Relaxed surfaces of Ca2Ni7 (R-3m)

Miller indices refer to the conventional cell with roughly a = 5.0 Å, c = 35.9 Å. A slab's termination, or an adsorbate's site, needn't be the most stable one. Unless it was free, the lattice is the bulk crystal's, which may come from another functional.

A (0001) slab (8 Ca and 28 Ni atoms, net moment 14.5 μB), relaxed in r2SCAN:
36
Lattice="4.9346 0 0 0 8.5469 0 0 0 26.9041" pbc="T T F"
Ni 0 8.542 7.755
Ca 2.467 1.526 7.948
Ca 0 5.626 8.02
Ni 0 1.462 9.551
Ni 1.236 3.574 9.627
Ni 3.699 3.574 9.627
Ni 2.467 5.684 9.626
Ni 1.253 7.821 9.558
Ni 3.682 7.821 9.558
Ni 0 0.009 11.487
Ni 0 2.86 11.507
Ni 2.467 4.266 11.524
Ni 2.467 7.114 11.492
Ca 2.467 1.42 11.578
Ca 0 5.706 11.6
Ni 1.234 7.845 13.435
Ni 3.701 7.845 13.435
Ni 0 1.424 13.452
Ni 1.234 3.551 13.469
Ni 3.701 3.551 13.469
Ni 2.467 5.698 13.452
Ca 2.467 1.429 15.326
Ca 0 5.69 15.304
Ni 0 2.84 15.417
Ni 2.467 4.282 15.412
Ni 2.467 7.129 15.38
Ni 0 8.535 15.397
Ni 1.253 3.575 17.346
Ni 3.682 3.575 17.346
Ni 2.467 5.712 17.278
Ni 1.236 7.822 17.277
Ni 3.699 7.822 17.277
Ni 0 1.387 17.353
Ca 0 5.77 18.884
Ca 2.467 1.323 18.957
Ni 0 2.854 19.149

A (0001) slab (4 Ca and 14 Ni atoms, net moment 7.2 μB), relaxed in r2SCAN with the first 9 atoms held:
18
Lattice="4.9346 0 0 -2.4673 4.2735 0 0 0 26.2394" pbc="T T F"
Ni 0 0 11.512
Ni 0 2.849 11.489
Ca 2.467 1.424 11.625
Ni 0 1.424 13.452
Ni -1.234 3.561 13.452
Ni 1.234 3.561 13.452
Ca 2.467 1.424 15.279
Ni 0 0 15.415
Ni 0 2.849 15.393
Ni 0 0 7.771
Ca 2.467 1.424 7.884
Ni 0 1.439 9.583
Ni -1.221 3.554 9.583
Ni 1.221 3.554 9.583
Ni 0 1.427 17.298
Ni -1.231 3.56 17.298
Ni 1.231 3.56 17.298
Ca 2.467 1.424 18.821

A (10-11) slab (12 Ca and 42 Ni atoms, net moment 20.7 μB), relaxed in r2SCAN with the first 20 atoms held:
54
Lattice="4.9346 0 0 -2.4673 11.9692 0 0 0 27.5318" pbc="T T F"
Ca 0 8.053 11.536
Ni 2.467 6.239 11.753
Ca 0 4.425 11.971
Ni 2.467 2.398 12.22
Ca 0 0.999 12.381
Ni 2.467 8.357 12.934
Ni 2.467 4.482 13.398
Ni -1.228 10.335 13.417
Ni 1.228 10.335 13.417
Ni 2.467 0.509 13.875
Ni -1.234 6.493 13.875
Ni 1.234 6.493 13.875
Ni 1.239 2.651 14.332
Ni 3.695 2.651 14.332
Ni 0 8.505 14.351
Ni 0 4.629 14.815
Ca 0 0.018 15.368
Ni 0 10.588 15.529
Ca 2.467 8.562 15.779
Ni 0 6.747 15.996
Ca 2.467 3.945 7.75
Ni 0 5.798 7.744
Ca 2.467 0.184 7.797
Ni 0 1.877 8.08
Ni 0 7.855 8.84
Ni 0 3.939 9.195
Ni -1.234 9.857 9.214
Ni 1.234 9.857 9.214
Ni 2.467 11.957 9.489
Ni 1.243 5.948 9.688
Ni 3.692 5.948 9.688
Ni 2.467 7.96 9.853
Ni 1.267 2.088 10.037
Ni 3.667 2.088 10.037
Ni 2.467 4.09 10.572
Ca 0 11.493 11.079
Ni 2.467 10.015 11.264
Ca 2.467 4.908 16.189
Ni 0 2.976 16.49
Ca 2.467 1.484 16.666
Ni 0 8.894 17.187
Ni -1.194 10.909 17.705
Ni 1.194 10.909 17.705
Ni 0 5.046 17.947
Ni -1.268 7.041 18.043
Ni 1.268 7.041 18.043
Ni 0 1.019 18.268
Ni 1.23 3.105 18.536
Ni 3.705 3.105 18.536
Ni 2.467 9.039 18.474
Ni 2.467 5.114 18.845
Ni 2.467 11.063 19.651
Ca 2.467 0.796 19.938
Ca 0 8.987 19.932
